Relaxed surfaces of AsAlO4 (I-4)

Miller indices refer to the conventional cell with roughly a = 5.0 Å, c = 7.5 Å. A slab's termination, or an adsorbate's site, needn't be the most stable one. Unless it was free, the lattice is the bulk crystal's, which may come from another functional.

A (100) slab (5 Al, 5 As and 20 O atoms), relaxed in r2SCAN+rVV10:
30
Lattice="5.0079 0 0 0 7.5335 0 0 0 26.3506" pbc="T T F"
O 0.796 6.196 7.043
O 4.519 1.234 7.6
As 0.535 7.46 7.984
O 1.825 0.548 8.885
Al 3.418 1.146 8.969
O 4.46 7.141 9.47
O 3.266 2.771 9.631
O 1.208 4.737 9.939
As 2.463 3.855 10.63
Al 4.988 5.837 10.591
O 3.608 4.949 11.183
O 1.81 2.99 11.916
O 0.686 6.664 11.975
O 3.797 1.023 12.49
As 0 0.072 13.175
Al 2.504 2.001 13.175
O 1.211 1.023 13.86
O 3.198 2.99 14.434
O 4.321 6.664 14.376
O 1.399 4.949 15.167
As 2.545 3.855 15.72
Al 0.019 5.837 15.76
O 3.8 4.737 16.412
O 1.742 2.771 16.72
O 0.548 7.141 16.881
Al 1.59 1.146 17.382
O 3.183 0.548 17.465
As 4.473 7.46 18.367
O 0.489 1.234 18.751
O 4.212 6.196 19.307

A (112) slab (5 Al, 5 As and 20 O atoms), relaxed in r2SCAN+rVV10 with the first 12 atoms held:
30
Lattice="5.1699 0 0 0 7.0823 0 0 0 26.7652" pbc="T T F"
O 2.634 2.201 12.12
O 0.082 6.715 12.065
O 4.663 3.908 12.692
O 2.13 4.881 12.655
As 3.063 3.541 13.028
Al 0.478 5.312 13.028
O 2.827 3.174 14.645
O 0.208 5.742 14.7
O 4.875 1.34 15.235
O 2.237 0.367 15.272
As 0.638 0 15.608
Al 3.223 1.771 15.608
O 2.379 1.939 6.993
O 1.901 4.747 7.482
O 4.392 3.794 7.565
As 2.779 3.286 7.773
Al 0.364 4.85 8.187
O 2.521 3.196 9.486
O 5.066 5.851 9.481
O 4.605 1.395 10.112
O 1.973 0.357 10.166
Al 2.926 1.805 10.439
As 0.362 0.055 10.468
O 0.389 6.595 17.203
O 2.949 2.135 17.267
O 2.49 4.754 17.779
Al 0.827 5.03 17.78
O 4.932 3.769 18.039
As 3.3 3.343 18.407
O 2.971 3.014 19.938

A (110) slab (8 Al, 8 As and 32 O atoms), relaxed in r2SCAN+rVV10 with the first 20 atoms held:
48
Lattice="7.0823 0 0 0 7.5335 0 0 0 28.0846" pbc="T T F"
O 1.34 0.935 11.236
O 4.881 4.702 11.236
O 3.174 2.832 12.209
O 6.715 6.598 12.209
Al 1.771 1.883 12.639
Al 5.312 5.65 12.639
O 0.367 2.832 13.07
O 3.908 6.598 13.07
O 2.201 0.935 14.042
O 5.742 4.702 14.042
As 3.541 0 14.41
As 0 3.767 14.41
O 4.881 0.935 14.777
O 1.34 4.702 14.777
O 6.715 2.832 15.75
O 3.174 6.598 15.75
Al 5.312 1.883 16.18
Al 1.771 5.65 16.18
O 3.908 2.832 16.611
O 0.367 6.598 16.611
As 3.125 0.329 7.195
As 0.85 2.859 7.501
O 4.646 1.016 7.625
O 1.565 4.378 7.79
O 1.943 1.597 8.002
O 2.972 6.72 8.482
O 6.671 2.771 8.64
Al 5.252 1.811 9.039
Al 1.78 5.599 9.047
O 3.938 2.846 9.545
O 0.358 6.514 9.53
O 5.737 0.865 10.443
O 2.234 4.741 10.515
As 0.014 7.501 10.839
As 3.549 3.77 10.868
O 5.659 0.88 17.575
O 2.183 4.648 17.553
As 3.599 3.804 17.94
As 6.984 7.47 17.969
O 4.872 4.785 18.325
O 1.155 0.99 18.404
Al 1.285 2.587 19.028
O 2.996 2.876 19.224
O 6.703 6.494 19.282
O 0.01 3.518 19.498
Al 6.075 4.878 19.676
O 4.901 4.734 21.121
O 6.089 5.182 21.558

A (301) slab (7 Al, 7 As and 28 O atoms), relaxed in r2SCAN+rVV10 with the first 18 atoms held:
42
Lattice="5.0079 0 0 -2.504 11.5743 0 0 0 26.0562" pbc="T T F"
O 3.711 3.9 10.845
O 1.816 1.962 10.947
O 1.297 11.553 11.131
As 2.504 10.491 11.601
O 0.688 5.62 11.849
Al 2.504 0.755 12.008
O -1.297 11.255 12.474
O 1.816 9.317 12.577
O -1.207 7.333 12.761
As 0 6.272 13.23
O 3.192 1.401 13.479
Al 2.504 8.11 13.638
O 1.207 7.036 14.104
O -0.688 5.097 14.207
O 1.297 3.114 14.391
As 2.504 2.052 14.86
O -1.816 8.756 15.109
Al 0 3.891 15.268
O 0.938 6.244 7.059
O -0.578 8.539 8.067
As 0.507 7.232 8.233
O 3.168 2.472 8.529
O 1.696 7.781 9.328
Al -1.654 8.176 9.397
O 1.317 4.295 9.593
O -0.629 6.561 9.571
As 2.512 3.114 9.863
Al -0.064 5.002 10.333
O -1.68 9.659 10.406
O 1.802 0.776 15.766
O 3.696 2.814 15.771
O 0.812 9.908 15.823
Al -0.722 10.644 15.978
As 2.103 9.027 16.436
O 0.586 4.67 16.781
O 1.513 7.688 17.224
O -1.863 10.115 17.224
O 3.277 5.614 17.639
Al 1.611 5.967 17.62
As -0.521 4.622 18.297
O 4.099 3.188 18.885
O 0.592 5.688 19.032
